Relaxed structures from a DFT study of these cases:
- tricarbonyl(trimethylenemethane)ruthenium adsorbed on a full inhibitor layer of butyl(dimethylamino)dimethylsilane (bound by SiMe2(nBu)(NMe2) + H* → SiC6H15* + C2H7N; 2.1 per nm²) on amorphous SiO2 with 4.1 OH per nm²
- the reaction O-H* + Ru(tmm)(CO)3 → O-Ru(CO)3(tmm·H)* (Ru(tmm)(CO)3 = tricarbonyl(trimethylenemethane)ruthenium) at a full inhibitor layer of butyl(dimethylamino)dimethylsilane (bound by SiMe2(nBu)(NMe2) + H* → SiC6H15* + C2H7N; 2.1 per nm²) on amorphous SiO2 with 4.1 OH per nm²
- tricarbonyl(trimethylenemethane)ruthenium adsorbed on a full inhibitor layer of butyl(dimethylamino)dimethylsilane (bound by SiMe2(nBu)(NMe2) + H* → SiC6H15* + C2H7N; 2.1 per nm²), less one molecule per cell, on amorphous SiO2 with 4.1 OH per nm²
- the reaction O-H* + Ru(tmm)(CO)3 → O-Ru(CO)3(tmm·H)* (Ru(tmm)(CO)3 = tricarbonyl(trimethylenemethane)ruthenium) at a full inhibitor layer of butyl(dimethylamino)dimethylsilane (bound by SiMe2(nBu)(NMe2) + H* → SiC6H15* + C2H7N; 2.1 per nm²), less one molecule per cell, on amorphous SiO2 with 4.1 OH per nm²
- the reaction Ru(tmm)(CO)3 → Ru(tmm)(CO)2* + CO (Ru(tmm)(CO)3 = tricarbonyl(trimethylenemethane)ruthenium) at a full inhibitor layer of butyl(dimethylamino)dimethylsilane (bound by SiMe2(nBu)(NMe2) + H* → SiC6H15* + C2H7N; 2.1 per nm²), less one molecule per cell, on amorphous SiO2 with 4.1 OH per nm²

They can include metastable forms and reference structures, such as a clean host or a free molecule. Learned potentials proposed many of the starting structures, and made any amorphous part.

A slab (C25H60O63RuSi32), relaxed in r2SCAN+rVV10 with the first 34 atoms held:
181
Lattice="12.0481 0 0 -0.1842 12.0409 0 0 0 32.5" pbc="T T F"
H 6.495 8.504 6
H 1.397 2.37 6.221
H 5.891 4.253 6.189
H 11.44 11.547 6.236
O 0.269 11.591 6.618
O 0.771 2.226 6.933
O 8.161 3.645 7.092
H 10.633 4.226 7.212
Si 6.606 3.958 7.436
Si 6.571 8.685 7.449
Si 0.771 0.764 7.654
O 7.192 10.182 7.744
H 2.94 4.14 7.884
Si 9.444 3.98 8.027
O 5.941 2.668 8.148
O 7.549 7.546 8.092
O 5.076 8.57 8.086
O 2.237 0.405 8.21
O 6.488 5.182 8.481
O 9.145 0.083 8.704
O 11.695 0.874 8.784
O 9.067 5.368 8.81
O 3.884 10.753 8.875
O 9.703 2.679 8.951
Si 7.654 6.183 8.968
Si 7.948 10.878 9.001
Si 3.326 0.06 9.347
Si 10.2 1.178 9.301
Si 4.285 9.267 9.312
O 8.806 9.659 9.647
O 2.968 8.441 9.835
O 6.863 11.426 10.101
O 5.329 9.28 10.562
O 2.308 11.819 10.685
Si 3.014 4.304 9.333
O 3.012 5.897 9.49
O 4.471 1.163 9.66
Si 5.365 2.514 9.668
O 4.38 3.744 9.989
O 1.795 3.617 10.153
O 7.298 6.468 10.513
Si 2.844 7.033 10.594
O 6.53 2.617 10.806
O 10.351 1.086 10.901
Si 9.182 9.466 11.215
O 1.4 6.824 11.307
O 10.671 10.002 11.449
O 11.722 3.272 11.547
O 4.117 7.051 11.612
O 9.054 3.163 11.749
Si 1.285 3.333 11.665
O 8.998 7.958 11.748
Si 7.1 11.497 11.705
Si 10.459 2.346 11.928
Si 4.97 8.412 11.928
O 7.975 0.858 12.038
Si 7.623 2.432 11.995
Si 7.655 7.066 11.962
Si 1.999 0.316 12.122
O 8.154 10.345 12.108
O 1.969 1.949 12.203
O 0.302 11.861 12.3
O 6.406 7.96 12.523
O 1.644 4.601 12.647
Si 11.44 10.614 12.725
O 5.852 11.358 12.725
Si 1.136 6.149 12.764
O 3.997 9.291 12.874
O 7.948 5.892 13.014
O 0.348 9.397 13.198
O 2.724 11.646 13.265
O 10.767 1.793 13.408
O 11.668 6.193 13.354
O 7.151 2.772 13.504
H 3.877 4.328 13.711
H 4.554 2.7 13.759
O 1.908 7.185 13.773
O 10.374 11.194 13.817
Si 3.364 10.32 13.958
Si 1.141 8.534 14.312
H 7.887 10.219 14.305
C 4.211 3.53 14.378
Si 5.949 11.328 14.38
Si 10.335 0.654 14.468
O 9.393 4.252 14.478
Si 8.569 5.655 14.487
O 8.789 0.96 14.819
H 2.31 2.586 14.764
O 9.608 6.876 14.837
Si 7.445 1.884 14.857
H 5.077 3.904 14.929
Si 11.209 6.641 14.874
O 2.276 9.529 14.883
O 7.108 10.31 14.866
O 4.541 10.782 14.946
O 6.263 0.78 14.953
H 5.456 7.979 15.011
H 10.121 4.185 15.11
H 4.474 6.504 15.104
C 3.106 3.091 15.324
O -0.026 7.995 15.31
H 2.093 4.966 15.37
O 7.394 5.565 15.583
C 5.047 7.227 15.69
O 11.246 0.731 15.79
O 11.543 5.479 15.933
H 3.499 2.352 16.028
H 7.396 3.76 16.043
C 2.49 4.247 16.098
O 7.389 2.799 16.176
H 2.177 0.422 16.449
H 4.356 7.742 16.364
H 10.043 9.819 16.374
H 0.801 2.998 16.631
H 3.271 4.788 16.644
Si 6.439 6.45 16.642
H 7.729 8.552 16.684
H 0.842 10.329 16.909
H 8.773 10.939 16.875
H 4.706 0.855 16.963
C 1.388 3.814 17.077
C 9.769 10.565 17.126
Si 11.037 11.924 17.231
H 1.929 7.015 17.25
H 5.447 4.338 17.411
Si 0.223 5.219 17.421
C 7.521 7.752 17.398
C 2.025 0.12 17.492
H 3.439 10.717 17.503
C 0.667 11.185 17.571
H 8.474 7.335 17.732
C 5.875 5.212 17.92
C 4.452 0.611 17.995
H 1.78 1.043 18.031
H 1.828 3.407 17.993
C 1.145 6.744 17.961
H 0.482 7.604 18.077
H 9.699 10.04 18.084
C 3.151 11.618 18.057
H 10.254 4.026 18.214
H 7.86 4.412 18.269
H 7.035 8.2 18.268
H 9.765 1.518 18.371
H 5.364 0.262 18.48
H 4.149 1.538 18.493
H 5.058 5.648 18.509
C 10.764 1.11 18.554
H 11.467 1.944 18.584
C 10.891 4.824 18.602
H 0.606 10.76 18.584
H 10.264 5.703 18.768
C 6.999 4.754 18.856
H 1.623 6.557 18.927
H 7.319 10.567 18.884
H 2.982 11.307 19.096
H 6.274 2.769 19.197
H 5.587 10.076 19.25
H 7.36 5.607 19.445
H 10.764 0.645 19.544
H 11.267 4.501 19.576
C 6.547 10.407 19.627
C 6.583 3.631 19.797
H 8.576 2.878 20.203
O 9.775 8.094 20.2
H 5.701 3.95 20.365
H 8.694 11.613 20.633
C 8.82 8.518 20.671
C 7.697 3.226 20.752
C 6.585 11.165 20.839
O 5.37 6.899 21.044
C 6.096 7.77 21.203
C 7.897 11.426 21.343
H 7.382 2.421 21.419
H 8.01 4.071 21.372
Ru 7.244 9.282 21.433
H 4.64 10.463 21.488
C 5.619 10.785 21.82
H 8.003 11.896 22.313
H 5.666 11.235 22.804
C 7.698 8.965 23.266
O 7.96 8.811 24.368

A slab (C25H60O63RuSi32), relaxed in r2SCAN+rVV10 with the first 34 atoms held:
181
Lattice="12.0481 0 0 -0.1842 12.0409 0 0 0 32.5" pbc="T T F"
H 6.495 8.504 6
H 1.397 2.37 6.221
H 5.891 4.253 6.189
H 11.44 11.547 6.236
O 0.269 11.591 6.618
O 0.771 2.226 6.933
O 8.161 3.645 7.092
H 10.633 4.226 7.212
Si 6.606 3.958 7.436
Si 6.571 8.685 7.449
Si 0.771 0.764 7.654
O 7.192 10.182 7.744
H 2.94 4.14 7.884
Si 9.444 3.98 8.027
O 5.941 2.668 8.148
O 7.549 7.546 8.092
O 5.076 8.57 8.086
O 2.237 0.405 8.21
O 6.488 5.182 8.481
O 9.145 0.083 8.704
O 11.695 0.874 8.784
O 9.067 5.368 8.81
O 3.884 10.753 8.875
O 9.703 2.679 8.951
Si 7.654 6.183 8.968
Si 7.948 10.878 9.001
Si 3.326 0.06 9.347
Si 10.2 1.178 9.301
Si 4.285 9.267 9.312
O 8.806 9.659 9.647
O 2.968 8.441 9.835
O 6.863 11.426 10.101
O 5.329 9.28 10.562
O 2.308 11.819 10.685
Si 3.014 4.302 9.332
O 3.008 5.895 9.489
O 4.471 1.164 9.66
Si 5.365 2.514 9.669
O 4.381 3.745 9.989
O 1.796 3.611 10.149
O 7.302 6.462 10.516
Si 2.843 7.033 10.591
O 6.529 2.615 10.807
O 10.351 1.088 10.901
Si 9.18 9.465 11.216
O 1.398 6.828 11.304
O 11.719 3.276 11.542
O 10.668 10 11.452
O 4.117 7.048 11.609
Si 1.281 3.33 11.661
Si 7.1 11.496 11.705
O 9.051 3.163 11.755
O 8.996 7.957 11.751
Si 10.458 2.348 11.927
Si 4.968 8.411 11.925
O 7.978 0.856 12.037
Si 7.621 2.429 11.998
Si 7.653 7.064 11.966
Si 1.997 0.314 12.122
O 8.151 10.343 12.108
O 1.962 1.947 12.204
O 0.301 11.856 12.301
O 6.403 7.961 12.521
O 1.644 4.601 12.638
Si 11.438 10.611 12.729
O 5.852 11.363 12.726
Si 1.134 6.147 12.757
O 3.991 9.289 12.867
O 7.938 5.901 13.033
O 0.341 9.391 13.203
O 11.665 6.191 13.344
O 2.722 11.645 13.266
O 10.773 1.796 13.406
O 7.143 2.763 13.506
H 3.789 4 13.652
H 4.567 2.425 13.817
O 1.906 7.179 13.772
O 10.375 11.197 13.821
Si 3.362 10.316 13.955
Si 1.14 8.528 14.312
H 7.897 10.222 14.306
C 4.186 3.282 14.372
Si 5.953 11.317 14.382
Si 10.34 0.66 14.468
O 9.369 4.252 14.5
Si 8.561 5.664 14.506
O 8.794 0.968 14.818
O 9.616 6.873 14.849
Si 7.443 1.879 14.862
H 2.349 2.272 14.885
H 5.037 3.755 14.87
Si 11.215 6.629 14.869
O 2.275 9.524 14.881
O 7.107 10.288 14.854
O 4.542 10.771 14.942
O 6.275 0.762 14.971
H 4.487 6.489 15.034
H 5.454 7.976 14.952
H 10.107 4.185 15.119
H 2.071 4.71 15.256
O -0.023 7.982 15.313
C 3.128 2.866 15.379
O 7.397 5.596 15.616
C 5.031 7.229 15.627
O 11.251 0.742 15.789
O 11.557 5.453 15.913
C 2.472 4.064 16.048
H 3.573 2.216 16.141
H 7.399 3.758 16.051
O 7.373 2.797 16.179
H 4.312 7.748 16.269
H 9.847 9.952 16.421
H 2.218 0.247 16.544
H 0.724 2.915 16.609
H 3.234 4.663 16.558
Si 6.398 6.482 16.635
H 7.876 8.445 16.629
H 0.651 10.252 16.898
C 1.359 3.702 17.039
H 2.079 6.872 16.982
H 8.66 11.132 16.984
H 4.769 0.362 17.15
C 9.643 10.703 17.19
H 5.374 4.381 17.315
Si 10.998 11.979 17.254
Si 0.296 5.189 17.37
C 7.436 7.816 17.406
H 3.224 10.285 17.404
C 0.562 11.1 17.588
C 1.847 11.927 17.562
C 1.353 6.672 17.774
C 5.79 5.228 17.876
H 0.761 7.578 17.923
H 1.784 3.29 17.96
H 8.245 7.407 18.016
H 6.829 8.473 18.035
H 9.579 10.175 18.146
C 3.062 11.149 18.059
C 4.326 11.995 18.129
H 1.913 0.787 18.179
H 9.89 1.746 18.287
H 7.781 4.457 18.271
H 10.318 4.167 18.361
H 4.953 5.644 18.45
C 10.814 1.222 18.547
H 5.182 11.41 18.477
H 11.612 1.964 18.63
H 0.444 10.646 18.584
C 11.019 4.952 18.652
H 1.913 6.47 18.69
H 4.38 0.794 18.817
C 6.872 4.711 18.831
H 10.449 5.874 18.795
H 6.135 2.706 18.897
H 3.886 7.844 19.056
H 2.833 10.744 19.052
H 10.674 0.767 19.53
H 7.164 5.506 19.528
C 6.438 3.477 19.613
H 11.446 4.67 19.618
H 8.416 2.663 19.937
H 5.481 8.247 19.878
C 4.41 8.111 19.965
H 5.544 3.719 20.202
H 1.762 8.225 20.245
O 2.597 4.487 20.388
C 7.534 2.938 20.52
C 3.056 5.399 20.907
C 3.707 8.845 20.971
H 7.206 2.049 21.063
C 2.331 8.492 21.127
H 7.843 3.684 21.255
Ru 3.811 6.925 21.775
H 1.771 8.931 21.944
C 5.525 6.161 22.135
H 5.495 9.205 22.145
C 4.424 9.046 22.19
O 6.574 5.761 22.357
H 3.91 9.492 23.031
C 3.043 6.57 23.49
O 2.58 6.399 24.521

A slab (C25H60O63RuSi32), relaxed in r2SCAN+rVV10 with the first 34 atoms held:
181
Lattice="12.0481 0 0 -0.1842 12.0409 0 0 0 32.5" pbc="T T F"
H 6.495 8.504 6
H 1.397 2.37 6.221
H 5.891 4.253 6.189
H 11.44 11.547 6.236
O 0.269 11.591 6.618
O 0.771 2.226 6.933
O 8.161 3.645 7.092
H 10.633 4.226 7.212
Si 6.606 3.958 7.436
Si 6.571 8.685 7.449
Si 0.771 0.764 7.654
O 7.192 10.182 7.744
H 2.94 4.14 7.884
Si 9.444 3.98 8.027
O 5.941 2.668 8.148
O 7.549 7.546 8.092
O 5.076 8.57 8.086
O 2.237 0.405 8.21
O 6.488 5.182 8.481
O 9.145 0.083 8.704
O 11.695 0.874 8.784
O 9.067 5.368 8.81
O 3.884 10.753 8.875
O 9.703 2.679 8.951
Si 7.654 6.183 8.968
Si 7.948 10.878 9.001
Si 3.326 0.06 9.347
Si 10.2 1.178 9.301
Si 4.285 9.267 9.312
O 8.806 9.659 9.647
O 2.968 8.441 9.835
O 6.863 11.426 10.101
O 5.329 9.28 10.562
O 2.308 11.819 10.685
Si 3.005 4.292 9.331
O 2.984 5.885 9.493
O 4.47 1.164 9.659
Si 5.361 2.516 9.666
O 4.376 3.746 9.989
O 1.79 3.572 10.128
O 7.311 6.457 10.52
Si 2.838 7.032 10.587
O 6.529 2.62 10.798
O 10.346 1.091 10.902
Si 9.18 9.469 11.217
O 1.39 6.847 11.298
O 11.719 3.276 11.548
O 10.666 10.006 11.461
Si 1.284 3.319 11.648
O 4.119 7.04 11.597
Si 7.093 11.497 11.705
O 9.04 3.162 11.769
O 8.999 7.961 11.753
Si 10.452 2.352 11.93
Si 4.97 8.401 11.922
O 7.961 0.86 12.045
Si 7.604 2.433 12.001
Si 7.664 7.06 11.97
Si 1.999 0.306 12.127
O 8.149 10.347 12.107
O 1.961 1.94 12.212
O 0.305 11.844 12.315
O 6.404 7.947 12.521
O 1.677 4.605 12.589
Si 1.147 6.14 12.742
Si 11.427 10.612 12.748
O 5.842 11.351 12.72
O 3.992 9.272 12.87
O 7.973 5.907 13.042
O 0.307 9.383 13.244
O 11.683 6.157 13.341
O 2.726 11.63 13.265
O 10.769 1.801 13.408
O 7.088 2.773 13.498
H 4.021 3.724 13.673
O 1.914 7.174 13.76
O 10.357 11.211 13.826
Si 3.362 10.3 13.956
Si 1.138 8.51 14.322
H 7.895 10.233 14.285
Si 5.945 11.314 14.375
Si 10.313 0.674 14.471
O 9.353 4.205 14.502
Si 8.579 5.636 14.516
C 4.014 3.493 14.74
O 8.765 0.993 14.805
O 7.115 10.302 14.847
Si 7.405 1.892 14.854
H 4.283 2.441 14.86
H 1.897 3.14 14.904
Si 11.264 6.563 14.882
O 9.664 6.802 14.898
O 2.274 9.511 14.882
O 4.542 10.754 14.943
O 6.248 0.763 14.957
H 5.453 7.92 14.968
H 10.096 4.11 15.11
H 4.805 4.086 15.209
H 2.357 4.808 15.164
H 4.427 6.503 15.246
O 0.004 7.928 15.334
C 2.66 3.774 15.373
O 7.397 5.59 15.609
C 5.057 7.25 15.735
O 11.206 0.763 15.803
O 11.668 5.368 15.886
H 7.341 3.766 16.047
O 7.326 2.804 16.174
H 4.427 7.855 16.392
H 9.935 9.894 16.366
H 2.099 0.426 16.578
H 7.877 8.526 16.557
Si 6.477 6.508 16.674
C 2.641 3.539 16.876
H 2.271 6.667 16.861
H 0.652 10.344 16.943
H 8.658 11 16.882
H 0.609 2.804 16.966
H 4.653 0.598 17.069
H 3.113 2.575 17.092
C 9.656 10.63 17.125
Si 10.924 11.984 17.258
H 3.262 4.293 17.373
Si 0.337 5.2 17.394
C 7.57 7.845 17.351
H 3.188 10.472 17.374
C 1.226 3.564 17.462
H 5.472 4.441 17.506
C 1.955 0.031 17.592
C 0.523 11.191 17.63
C 1.542 6.595 17.673
H 8.469 7.437 17.819
H 1.048 7.564 17.77
C 5.95 5.3 17.992
C 3.028 11.331 18.035
C 4.455 0.17 18.053
H 7.044 8.444 18.098
H 9.585 10.096 18.078
H 1.814 0.907 18.237
H 9.655 1.673 18.201
H 7.926 4.447 18.248
H 5.159 11.644 18.347
C 10.571 1.18 18.541
H 1.261 3.283 18.522
H 10.304 4.431 18.494
C 11.008 5.253 18.644
H 5.174 5.762 18.615
H 10.445 6.188 18.58
H 2.098 6.394 18.592
H 0.428 10.737 18.628
H 11.319 1.95 18.732
H 4.339 0.997 18.76
C 7.099 4.802 18.875
H 3.765 7.975 18.927
H 2.851 10.921 19.035
H 6.322 2.835 19.199
H 10.347 0.686 19.49
H 7.505 5.632 19.465
H 5.339 8.612 19.632
H 11.397 5.167 19.662
C 6.689 3.669 19.808
C 4.303 8.341 19.793
H 8.674 2.855 20.105
H 1.682 8.129 20.237
H 5.841 3.997 20.421
O 2.911 4.567 20.426
C 7.829 3.203 20.702
C 3.573 9.015 20.82
C 3.319 5.531 20.892
C 2.264 8.499 21.072
H 8.185 4.017 21.338
H 7.521 2.381 21.352
Ru 3.962 7.155 21.669
C 5.775 6.606 21.934
H 1.702 8.89 21.911
H 5.368 9.636 21.865
C 4.331 9.346 21.984
O 6.875 6.335 22.096
H 3.817 9.755 22.845
C 3.351 6.781 23.443
O 2.97 6.598 24.505

A slab (C25H60O63RuSi32), relaxed in r2SCAN+rVV10 with the first 34 atoms held:
181
Lattice="12.0481 0 0 -0.1842 12.0409 0 0 0 32.5" pbc="T T F"
H 6.495 8.504 6
H 1.397 2.37 6.221
H 5.891 4.253 6.189
H 11.44 11.547 6.236
O 0.269 11.591 6.618
O 0.771 2.226 6.933
O 8.161 3.645 7.092
H 10.633 4.226 7.212
Si 6.606 3.958 7.436
Si 6.571 8.685 7.449
Si 0.771 0.764 7.654
O 7.192 10.182 7.744
H 2.94 4.14 7.884
Si 9.444 3.98 8.027
O 5.941 2.668 8.148
O 7.549 7.546 8.092
O 5.076 8.57 8.086
O 2.237 0.405 8.21
O 6.488 5.182 8.481
O 9.145 0.083 8.704
O 11.695 0.874 8.784
O 9.067 5.368 8.81
O 3.884 10.753 8.875
O 9.703 2.679 8.951
Si 7.654 6.183 8.968
Si 7.948 10.878 9.001
Si 3.326 0.06 9.347
Si 10.2 1.178 9.301
Si 4.285 9.267 9.312
O 8.806 9.659 9.647
O 2.968 8.441 9.835
O 6.863 11.426 10.101
O 5.329 9.28 10.562
O 2.308 11.819 10.685
Si 3.007 4.277 9.323
O 3.005 5.874 9.436
O 4.473 1.16 9.659
Si 5.367 2.51 9.67
O 4.374 3.735 9.997
O 1.784 3.557 10.115
Si 2.835 7.01 10.537
O 7.338 6.417 10.55
O 6.528 2.61 10.812
O 10.327 1.085 10.913
O 1.365 6.781 11.194
Si 9.2 9.467 11.212
O 4.126 7.012 11.533
O 10.682 10.008 11.49
O 11.715 3.236 11.566
Si 1.281 3.294 11.635
O 9.008 7.957 11.728
Si 7.101 11.463 11.704
O 9.029 3.149 11.813
Si 4.951 8.381 11.888
Si 10.437 2.33 11.961
Si 7.587 2.421 12.036
Si 7.663 7.083 11.991
Si 2.003 0.279 12.138
O 7.912 0.841 12.109
O 8.172 10.34 12.086
O 1.951 1.914 12.206
O 0.324 11.799 12.383
O 6.386 7.979 12.503
O 1.689 4.585 12.558
Si 1.141 6.122 12.663
O 5.83 11.224 12.675
H 5.254 4.445 12.804
O 3.926 9.223 12.806
Si 11.366 10.626 12.817
O 7.949 6.085 13.223
O 11.708 6.092 13.32
O 2.763 11.616 13.263
O 0.141 9.374 13.435
O 10.705 1.832 13.474
O 7.076 2.798 13.523
H 4.237 5.701 13.496
O 1.928 7.22 13.59
H 3.387 3.186 13.719
C 4.823 4.814 13.734
O 10.273 11.297 13.821
Si 3.362 10.251 13.915
Si 1.136 8.455 14.323
Si 5.967 11.218 14.316
C 3.96 3.774 14.436
H 5.652 5.125 14.373
Si 10.205 0.715 14.541
H 7.343 9.468 14.713
O 6.19 0.688 14.833
Si 8.296 6.311 14.807
O 2.277 9.472 14.846
O 8.696 1.151 14.94
Si 7.248 1.915 14.9
H 2.527 5.279 14.879
Si 11.326 6.425 14.89
O 9.803 6.897 14.916
O 7.256 10.422 14.854
O 4.591 10.594 14.893
H 4.606 3.07 14.963
H 1.426 2.964 15.383
C 3.012 4.457 15.412
O 0.2 7.693 15.4
O 7.358 7.477 15.46
O 8.293 4.944 15.631
H 10.752 9.49 15.729
H 7.598 4.26 15.793
O 11.621 5.17 15.839
O 11.052 0.701 15.92
H 4.588 6.544 15.926
H 4.423 8.293 15.954
O 3.597 0.842 16.059
C 1.949 3.61 16.101
O 6.876 2.819 16.165
H 3.602 4.961 16.177
H 1.417 11.26 16.242
H 9.268 10.213 16.3
C 4.764 7.431 16.53
C 4.431 1.374 16.617
C 10.302 9.996 16.578
H 2.392 2.934 16.839
Si 6.558 7.652 16.917
Si 0.679 4.665 16.968
H 2.099 6.709 17.126
Si 11.17 11.564 17.069
H 9.19 1.966 17.187
H 6.087 10.073 17.212
C 0.967 11.395 17.228
H 4.156 7.37 17.433
H 10.292 9.287 17.411
H 3.373 9.876 17.394
H 7.604 0.156 17.533
H 1.534 0.313 17.603
H 7.779 9.741 17.606
C 6.765 9.35 17.667
Ru 5.641 2.263 17.835
H 11.51 2.715 17.789
H 8.731 3.568 17.785
C 1.412 6.173 17.781
H 9.368 6.587 17.84
H 1.025 9.305 17.784
H 7.182 5.424 17.862
C 8.873 2.524 18.061
C 4.791 3.978 18.074
H 0.619 6.872 18.054
C 7.236 6.462 18.202
C 1.402 10.263 18.163
C 11.898 3.623 18.252
C 2.913 10.154 18.347
C 7.13 0.684 18.353
O 4.327 4.919 18.526
H 3.313 11.141 18.603
C 7.682 1.941 18.734
H 1.951 5.9 18.691
C 8.662 6.801 18.653
H 6.507 9.267 18.728
H 9.632 0.039 18.824
H 9.671 2.483 18.802
H 11.085 4.141 18.76
H 8.742 7.878 18.846
C 10.534 12.004 18.77
H 0.589 3.331 19.005
H 6.659 0.044 19.091
H 6.556 6.544 19.063
H 11.158 0.872 19.182
C 4.557 1.647 19.205
H 2.859 8.173 19.226
H 0.943 10.4 19.15
C 3.284 9.157 19.436
H 10.825 11.176 19.424
H 4.365 9.041 19.533
C 6.988 2.764 19.633
H 9.157 4.99 19.71
H 11.234 6.416 19.698
H 7.336 3.78 19.77
C 9.104 6.065 19.915
O 3.872 1.27 20.042
C 10.447 6.55 20.443
H 2.895 9.481 20.406
H 6.432 2.348 20.464
H 8.337 6.192 20.688
H 10.407 7.614 20.689
H 10.748 6.01 21.343

A slab (C18H54O60Si32), relaxed in r2SCAN+rVV10 with the first 34 atoms held:
164
Lattice="12.0481 0 0 -0.1842 12.0409 0 0 0 30" pbc="T T F"
H 6.495 8.504 6
H 1.397 2.37 6.221
H 5.891 4.253 6.189
H 11.44 11.547 6.236
O 0.269 11.591 6.618
O 0.771 2.226 6.933
O 8.161 3.645 7.092
H 10.633 4.226 7.212
Si 6.606 3.958 7.436
Si 6.571 8.685 7.449
Si 0.771 0.764 7.654
O 7.192 10.182 7.744
H 2.94 4.14 7.884
Si 9.444 3.98 8.027
O 5.941 2.668 8.148
O 7.549 7.546 8.092
O 5.076 8.57 8.086
O 2.237 0.405 8.21
O 6.488 5.182 8.481
O 9.145 0.083 8.704
O 11.695 0.874 8.784
O 9.067 5.368 8.81
O 3.884 10.753 8.875
O 9.703 2.679 8.951
Si 7.654 6.183 8.968
Si 7.948 10.878 9.001
Si 3.326 0.06 9.346
Si 10.2 1.178 9.301
Si 4.285 9.267 9.312
O 8.806 9.659 9.647
O 2.968 8.441 9.835
O 6.863 11.426 10.101
O 5.329 9.28 10.562
O 2.308 11.819 10.685
Si 3.015 4.299 9.331
O 3.021 5.894 9.476
O 4.471 1.162 9.659
Si 5.364 2.513 9.667
O 4.38 3.742 9.991
O 1.797 3.611 10.15
O 7.3 6.463 10.516
Si 2.852 7.027 10.581
O 6.527 2.615 10.802
O 10.35 1.091 10.901
Si 9.178 9.466 11.218
O 1.405 6.811 11.284
O 11.718 3.28 11.541
O 10.665 9.998 11.47
O 4.122 7.045 11.602
Si 1.282 3.324 11.661
Si 7.097 11.499 11.707
O 9.042 3.168 11.753
O 8.993 7.957 11.751
Si 10.451 2.357 11.921
Si 4.968 8.409 11.924
O 7.973 0.86 12.037
Si 7.612 2.432 11.998
Si 7.65 7.067 11.965
Si 1.997 0.304 12.126
O 8.149 10.345 12.109
O 1.955 1.937 12.206
O 0.306 11.837 12.315
O 6.403 7.964 12.522
O 1.656 4.59 12.641
Si 1.148 6.138 12.74
O 5.853 11.364 12.734
Si 11.427 10.608 12.754
O 3.992 9.285 12.867
O 7.929 5.907 13.037
O 11.674 6.189 13.313
O 0.302 9.378 13.259
O 2.724 11.634 13.269
O 10.76 1.809 13.401
O 7.111 2.768 13.499
O 1.921 7.172 13.749
O 10.365 11.215 13.836
H 3.746 4.044 13.869
H 4.492 2.448 13.959
Si 3.367 10.307 13.96
Si 1.148 8.502 14.323
H 7.895 10.236 14.3
Si 5.951 11.327 14.391
Si 10.315 0.681 14.468
O 9.346 4.234 14.477
Si 8.564 5.658 14.501
C 4.106 3.274 14.555
O 8.767 0.979 14.805
Si 11.234 6.586 14.847
O 9.638 6.853 14.838
Si 7.418 1.893 14.861
H 2.224 2.29 14.919
O 2.283 9.504 14.88
O 7.121 10.318 14.869
O 4.544 10.764 14.948
O 6.251 0.775 14.978
H 5.474 7.981 14.967
H 4.946 3.696 15.114
H 10.12 4.167 15.051
H 4.495 6.513 15.161
O 0.025 7.905 15.342
C 3 2.813 15.491
H 2.018 4.702 15.481
O 7.415 5.603 15.629
C 5.075 7.272 15.695
O 11.215 0.808 15.789
O 11.562 5.356 15.828
H 7.403 3.772 16.056
H 3.399 2.086 16.208
O 7.364 2.811 16.178
C 2.349 3.974 16.234
H 4.393 7.829 16.344
H 10.593 9.739 16.308
H 8.112 8.359 16.542
H 0.588 2.777 16.606
Si 6.473 6.532 16.665
H 3.1 4.494 16.838
H 9.165 10.664 16.787
H 1.31 10.828 16.793
H 1.675 0.518 16.907
C 1.163 3.558 17.12
C 10.198 10.426 17.059
Si 11.216 11.981 17.204
H 5.519 4.422 17.365
Si -0.013 4.975 17.386
C 7.578 7.861 17.353
C 1.009 11.699 17.386
H 1.666 6.788 17.565
H 9.908 3.754 17.772
C 5.849 5.302 17.93
H 7.007 8.63 17.877
H 8.319 7.458 18.049
H 10.164 9.888 18.01
H 1.514 3.113 18.058
H 3.881 6.157 18.217
C 0.803 6.461 18.151
H 0.111 7.304 18.218
C 10.457 4.551 18.28
H 9.81 5.433 18.309
H 9.714 1.284 18.407
H 6.689 4.95 18.543
C 10.745 0.978 18.604
H 11.343 1.878 18.753
C 4.705 5.779 18.833
C 1.53 11.55 18.82
H 2.626 11.565 18.819
H 1.413 9.41 18.928
H 1.154 6.23 19.16
H 10.627 4.232 19.31
H 5.48 7.737 19.3
H 1.402 0.373 19.421
H 4.294 4.926 19.387
H 10.753 0.414 19.54
H -0.032 10.221 19.49
C 1.063 10.273 19.508
C 5.101 6.859 19.833
H 3.121 7.687 20.125
H 5.933 6.495 20.447
C 3.937 7.275 20.723
C 1.549 10.169 20.946
H 2.639 10.217 20.994
H 3.542 6.419 21.276
H 4.232 8.035 21.449
H 1.238 9.233 21.413
H 1.156 10.991 21.55
